Relaxed structures: P42/mnm MgF2(110) on R-3m Bi2GeTe4(0001)

5 cells of MgF2(110) on 6 of Bi2GeTe4(0001), with [1-1-2] along [1-210]; the film is strained by +3.7% and −4.2% in the plane and −0.6% along its normal. The learned potential PET-MAD placed the film on the substrate, for up to three pairs of terminations. DFT then relaxed up to 6 Å on each side of the interface, with the rest of the substrate held and the rest of the film rigid, and the same atoms of each slab alone.

The interface (24 Bi, 120 F, 12 Ge, 60 Mg and 48 Te atoms), relaxed in r2SCAN+rVV10:
264
Lattice="-8.6652 0 0 2.1663 -11.2564 0 0 0 60.48" pbc="T T F"
Te -4.33 -10.004 7.025
Te 0.003 -10.004 7.025
Te -6.496 -6.252 7.025
Te -2.163 -6.252 7.025
Te -4.33 -2.5 7.025
Te 0.003 -2.5 7.025
Bi -6.493 -11.255 8.768
Bi -2.161 -11.255 8.768
Bi -4.327 -7.503 8.768
Bi 0.006 -7.503 8.768
Bi -6.493 -3.751 8.768
Bi -2.161 -3.751 8.768
Te -6.497 -8.753 10.876
Te -2.164 -8.753 10.876
Te -4.331 -5.001 10.876
Te 0.002 -5.001 10.876
Te -6.497 -1.249 10.876
Te -2.164 -1.249 10.876
Ge -4.333 -10.006 12.513
Ge 0 -10.006 12.513
Ge -6.499 -6.254 12.513
Ge -2.166 -6.254 12.513
Ge -4.333 -2.501 12.513
Ge 0 -2.501 12.513
Te -4.333 -7.504 14.16
Te 0 -7.504 14.16
Te -6.499 -3.752 14.16
Te -2.166 -3.752 14.16
Te -4.333 0 14.16
Te 0 0 14.16
Bi -6.499 -8.755 16.253
Bi -2.166 -8.755 16.253
Bi -4.333 -5.003 16.253
Bi 0 -5.003 16.253
Bi -6.499 -1.251 16.253
Bi -2.166 -1.251 16.253
Te -4.333 -10.006 17.998
Te 0 -10.006 17.998
Te -6.499 -6.254 17.998
Te -2.166 -6.254 17.998
Te -4.333 -2.501 17.998
Te 0 -2.501 17.998
Te -4.333 -7.504 21.12
Te 0 -7.504 21.12
Te -6.499 -3.752 21.12
Te -2.166 -3.752 21.12
Te -4.333 0 21.12
Te 0 0 21.12
Bi -6.499 -8.755 22.865
Bi -2.166 -8.755 22.865
Bi -4.333 -5.003 22.865
Bi 0 -5.003 22.865
Bi -6.499 -1.251 22.865
Bi -2.166 -1.251 22.865
Te -4.333 -10.006 24.958
Te 0 -10.006 24.958
Te -6.499 -6.254 24.958
Te -2.166 -6.254 24.958
Te -4.333 -2.501 24.958
Te 0 -2.501 24.958
Ge -4.333 -7.504 26.605
Ge 0 -7.504 26.605
Ge -6.499 -3.752 26.605
Ge -2.166 -3.752 26.605
Ge -4.333 0 26.605
Ge 0 0 26.605
Te -6.504 -8.796 28.26
Te -2.137 -8.735 28.259
Te -4.308 -5.01 28.267
Te -0.025 -5.021 28.255
Te -6.487 -1.289 28.26
Te -2.188 -1.232 28.258
Bi -4.334 -10.002 30.314
Bi -6.508 -6.259 30.321
Bi 0.009 -2.512 30.33
Bi 0.021 -10.007 30.392
Bi -2.168 -6.246 30.397
Bi -4.34 -2.491 30.372
Te -6.53 -3.777 32.027
Te -8.598 -0.004 32.04
Te -4.382 -7.551 32.073
Te 0.042 -7.479 32.121
Te -4.349 -0.019 32.143
Te -2.151 -3.744 32.153
F -1.019 -9.1 34.701
F -3.046 -6.714 34.712
F -5.282 -4.562 34.698
F -7.476 -2.272 34.687
F -1.103 -0.144 34.747
F -5.062 -10.985 35.78
Mg 0.104 -10.157 35.849
F 1.454 -8.749 35.796
Mg -2.035 -7.911 35.825
Mg -4.191 -5.652 35.835
F -7.71 -4.809 35.846
Mg -6.367 -3.4 35.798
F -5.024 -1.992 35.782
Mg 0.119 -1.161 35.835
F -3.388 -9.305 35.899
F -5.52 -7.075 35.871
F -0.688 -6.515 35.881
F -2.886 -4.226 35.899
F -1.187 -2.584 35.944
Mg 1.227 -6.773 36.036
Mg -0.971 -4.551 36.046
F -3.389 -0.297 36.019
Mg -5.307 -0.029 36.025
Mg -5.301 -9.035 36.05
Mg -3.106 -2.258 36.056
F 1.26 -11.238 37.234
F -0.933 -8.999 37.227
F -3.12 -6.779 37.227
F -5.301 -4.523 37.218
F -7.414 -2.249 37.214
F -5.337 -0.043 37.949
F -5.313 -9.045 37.96
F 1.213 -6.788 37.953
F -0.961 -4.549 37.962
F -3.144 -2.291 37.969
F -0.747 -11.023 39.192
F 0.985 -9.287 39.235
Mg -0.961 -9.029 39.187
F -2.911 -8.777 39.202
F -1.177 -7.04 39.227
Mg -3.126 -6.781 39.186
F -5.075 -6.524 39.208
Mg 0.124 -5.657 39.25
F -3.345 -4.79 39.217
Mg -5.294 -4.528 39.181
F -7.244 -4.27 39.204
Mg -2.044 -3.407 39.248
F -5.511 -2.539 39.228
Mg -7.457 -2.276 39.181
F -0.743 -2.021 39.189
Mg -4.215 -1.151 39.244
F -7.68 -0.287 39.241
Mg -0.96 -0.023 39.19
Mg -4.214 -10.161 39.252
Mg -6.377 -7.907 39.255
F -5.291 -9.029 40.49
F 1.208 -6.778 40.49
F -0.958 -4.527 40.49
F -3.124 -2.276 40.49
F -5.291 -0.024 40.49
F -0.963 -9.033 41.181
F -3.13 -6.781 41.181
F -5.296 -4.53 41.181
F -7.462 -2.279 41.181
F -0.963 -0.028 41.181
F -5.072 -11.024 42.445
Mg 0.122 -10.156 42.447
Mg -5.294 -9.03 42.447
F 1.427 -8.773 42.445
Mg -2.044 -7.905 42.447
Mg 1.205 -6.779 42.447
F -0.739 -6.522 42.445
Mg -4.21 -5.654 42.447
Mg -0.961 -4.528 42.447
F -2.906 -4.27 42.445
Mg -6.376 -3.403 42.447
Mg -3.127 -2.277 42.447
F -5.072 -2.019 42.445
Mg 0.122 -1.151 42.447
Mg -5.294 -0.025 42.447
F -3.349 -9.289 42.45
F -5.516 -7.037 42.45
F -7.682 -4.786 42.45
F -1.183 -2.535 42.45
F -3.349 -0.283 42.45
F -0.958 -9.029 43.714
F -3.124 -6.778 43.714
F -5.291 -4.527 43.714
F -7.457 -2.276 43.714
F -0.958 -0.024 43.714
F -5.296 -9.033 44.405
F 1.203 -6.781 44.405
F -0.963 -4.53 44.405
F -3.13 -2.279 44.405
F -5.296 -0.028 44.405
F -0.739 -11.024 45.669
Mg -4.21 -10.156 45.671
F 0.983 -9.289 45.674
Mg -0.961 -9.03 45.671
F -2.906 -8.773 45.669
Mg -6.376 -7.905 45.671
F -1.183 -7.037 45.674
Mg -3.127 -6.779 45.671
F -5.072 -6.522 45.669
Mg 0.123 -5.654 45.671
F -3.349 -4.786 45.674
Mg -5.294 -4.528 45.671
F -7.238 -4.27 45.669
Mg -2.044 -3.403 45.671
F -5.516 -2.535 45.674
Mg -7.46 -2.277 45.671
F -0.739 -2.019 45.669
Mg -4.21 -1.151 45.671
F -7.682 -0.283 45.674
Mg -0.961 -0.025 45.671
F -5.291 -9.029 46.938
F 1.208 -6.778 46.938
F -0.958 -4.527 46.938
F -3.124 -2.276 46.938
F -5.291 -0.024 46.938
F -0.963 -9.033 47.629
F -3.13 -6.781 47.629
F -5.296 -4.53 47.629
F -7.462 -2.279 47.629
F -0.963 -0.028 47.629
F -5.078 -11.025 48.903
Mg 0.122 -10.157 48.857
F -3.345 -9.289 48.912
Mg -5.295 -9.031 48.949
F 1.421 -8.774 48.903
Mg -2.044 -7.906 48.857
F -5.511 -7.037 48.912
Mg 1.204 -6.78 48.949
F -0.745 -6.523 48.903
Mg -4.211 -5.655 48.857
F -7.678 -4.786 48.912
Mg -0.963 -4.529 48.949
F -2.912 -4.271 48.903
Mg -6.377 -3.403 48.857
F -1.179 -2.535 48.912
Mg -3.129 -2.278 48.949
F -5.078 -2.02 48.903
Mg 0.122 -1.152 48.857
F -3.345 -0.283 48.912
Mg -5.295 -0.026 48.949
F -0.956 -9.028 50.145
F -3.123 -6.777 50.145
F -5.289 -4.526 50.145
F -7.455 -2.275 50.145
F -0.956 -0.023 50.145
F -5.3 -9.036 50.914
F 1.199 -6.784 50.914
F -0.967 -4.533 50.914
F -3.134 -2.282 50.914
F -5.3 -0.031 50.914
Mg -0.961 -9.033 52.042
Mg -3.127 -6.781 52.042
Mg -5.294 -4.53 52.042
Mg -7.46 -2.279 52.042
Mg -0.961 -0.027 52.042
F -0.709 -10.995 52.246
F -2.876 -8.744 52.246
F -5.042 -6.493 52.246
F -7.208 -4.241 52.246
F -0.709 -1.99 52.246
Mg -4.211 -10.158 52.333
F 0.954 -9.321 52.271
Mg -6.377 -7.906 52.333
F -1.212 -7.07 52.271
Mg 0.122 -5.655 52.333
F -3.379 -4.819 52.271
Mg -2.045 -3.404 52.333
F -5.545 -2.567 52.271
Mg -4.211 -1.153 52.333
F -7.711 -0.316 52.271
F -5.293 -9.031 53.452
F 1.206 -6.78 53.452
F -0.96 -4.529 53.452
F -3.127 -2.277 53.452
F -5.293 -0.026 53.452

The strained slab of P42/mnm MgF2(110) alone (120 F and 60 Mg atoms), relaxed in r2SCAN+rVV10:
180
Lattice="-8.6652 0 0 2.1663 -11.2564 0 0 0 32" pbc="T T F"
F -1.047 -9.133 6.609
F -3.212 -6.88 6.609
F -5.38 -4.631 6.61
F -7.546 -2.379 6.61
F -1.047 -0.128 6.61
F -5.026 -10.99 7.653
Mg 0.13 -10.165 7.71
F 1.472 -8.738 7.654
Mg -2.036 -7.914 7.71
F -0.693 -6.487 7.653
Mg -4.202 -5.663 7.71
F -2.86 -4.235 7.654
Mg -6.369 -3.412 7.71
F -5.026 -1.984 7.653
Mg 0.13 -1.161 7.71
F -3.367 -9.316 7.955
Mg -5.291 -9.036 8.003
F -5.533 -7.066 7.955
Mg 1.209 -6.783 8.003
F -7.7 -4.814 7.956
Mg -0.958 -4.533 8.003
F -1.201 -2.563 7.955
Mg -3.124 -2.281 8.003
F -3.367 -0.311 7.956
Mg -5.29 -0.029 8.003
F 1.288 -11.209 9.135
F -0.878 -8.958 9.135
F -3.044 -6.707 9.135
F -5.211 -4.456 9.135
F -7.377 -2.204 9.135
F -5.341 -9.08 9.908
F 1.157 -6.829 9.907
F -1.01 -4.578 9.908
F -3.175 -2.326 9.908
F -5.341 -0.074 9.907
F -0.748 -11.029 11.097
Mg -0.958 -9.026 11.1
F -2.915 -8.778 11.097
Mg -3.123 -6.775 11.1
F -5.08 -6.527 11.097
Mg -5.29 -4.524 11.1
F -7.247 -4.275 11.098
Mg -7.456 -2.272 11.1
F -0.748 -2.024 11.097
Mg -0.958 -0.021 11.1
Mg -4.217 -10.164 11.191
F 0.982 -9.295 11.19
Mg -6.383 -7.913 11.191
F -1.184 -7.044 11.19
Mg 0.116 -5.661 11.191
F -3.35 -4.793 11.19
Mg -2.05 -3.41 11.191
F -5.517 -2.542 11.19
Mg -4.217 -1.159 11.191
F -7.683 -0.29 11.191
F -5.287 -9.026 12.423
F 1.212 -6.775 12.423
F -0.955 -4.524 12.423
F -3.121 -2.273 12.423
F -5.287 -0.021 12.423
F -0.96 -9.03 13.114
F -3.126 -6.779 13.114
F -5.293 -4.527 13.114
F -7.459 -2.276 13.114
F -0.96 -0.025 13.114
F -5.069 -11.021 14.378
Mg 0.126 -10.154 14.38
F -3.346 -9.286 14.384
Mg -5.29 -9.027 14.381
F 1.43 -8.77 14.378
Mg -2.04 -7.902 14.38
F -5.512 -7.034 14.384
Mg 1.208 -6.776 14.381
F -0.736 -6.519 14.378
Mg -4.207 -5.651 14.38
F -7.678 -4.783 14.384
Mg -0.958 -4.525 14.381
F -2.902 -4.267 14.378
Mg -6.373 -3.4 14.38
F -1.18 -2.532 14.384
Mg -3.124 -2.274 14.381
F -5.069 -2.016 14.378
Mg 0.126 -1.149 14.38
F -3.346 -0.281 14.384
Mg -5.29 -0.022 14.381
F -0.955 -9.026 15.647
F -3.121 -6.775 15.647
F -5.287 -4.524 15.647
F -7.453 -2.273 15.647
F -0.955 -0.021 15.647
F -5.292 -9.03 16.338
F 1.206 -6.779 16.338
F -0.96 -4.527 16.338
F -3.126 -2.276 16.338
F -5.292 -0.025 16.338
F -0.736 -11.021 17.602
Mg -4.207 -10.154 17.604
F 0.987 -9.286 17.607
Mg -0.958 -9.027 17.604
F -2.902 -8.77 17.602
Mg -6.373 -7.902 17.604
F -1.18 -7.034 17.607
Mg -3.124 -6.776 17.604
F -5.069 -6.519 17.602
Mg 0.126 -5.651 17.604
F -3.346 -4.783 17.607
Mg -5.29 -4.525 17.604
F -7.235 -4.267 17.602
Mg -2.04 -3.4 17.604
F -5.512 -2.532 17.607
Mg -7.457 -2.274 17.604
F -0.736 -2.016 17.602
Mg -4.207 -1.149 17.604
F -7.678 -0.281 17.607
Mg -0.958 -0.022 17.604
F -5.287 -9.026 18.871
F 1.212 -6.775 18.871
F -0.955 -4.524 18.871
F -3.121 -2.273 18.871
F -5.287 -0.021 18.871
F -0.96 -9.03 19.562
F -3.126 -6.779 19.562
F -5.293 -4.527 19.562
F -7.459 -2.276 19.562
F -0.96 -0.025 19.562
F -5.075 -11.022 20.836
Mg 0.125 -10.154 20.79
F -3.342 -9.286 20.845
F 1.424 -8.771 20.836
Mg -2.041 -7.903 20.79
F -5.508 -7.034 20.845
F -0.742 -6.52 20.836
Mg -4.207 -5.652 20.79
F -7.674 -4.783 20.845
F -2.908 -4.268 20.836
Mg -6.374 -3.4 20.79
F -1.175 -2.532 20.845
F -5.075 -2.017 20.836
Mg 0.125 -1.149 20.79
F -3.342 -0.281 20.845
Mg -5.292 -9.029 20.882
Mg 1.207 -6.777 20.882
Mg -0.959 -4.526 20.882
Mg -3.126 -2.275 20.882
Mg -5.292 -0.023 20.882
F -0.953 -9.025 22.078
F -3.119 -6.774 22.078
F -5.285 -4.523 22.078
F -7.452 -2.272 22.078
F -0.953 -0.02 22.078
F -5.297 -9.033 22.847
F 1.202 -6.782 22.847
F -0.964 -4.53 22.847
F -3.13 -2.279 22.847
F -5.297 -0.028 22.847
Mg -0.958 -9.03 23.976
Mg -3.124 -6.778 23.976
Mg -5.29 -4.527 23.976
Mg -7.457 -2.276 23.976
Mg -0.958 -0.025 23.976
F -0.706 -10.992 24.179
F 0.957 -9.318 24.204
F -2.872 -8.741 24.179
F -1.209 -7.067 24.204
F -5.039 -6.49 24.179
F -3.375 -4.816 24.204
F -7.205 -4.239 24.179
F -5.542 -2.564 24.204
F -0.706 -1.987 24.179
F -7.708 -0.313 24.204
Mg -4.207 -10.155 24.266
Mg -6.374 -7.904 24.266
Mg 0.125 -5.652 24.266
Mg -2.041 -3.401 24.266
Mg -4.207 -1.15 24.266
F -5.289 -9.028 25.385
F 1.21 -6.777 25.385
F -0.957 -4.526 25.385
F -3.123 -2.275 25.385
F -5.289 -0.023 25.385
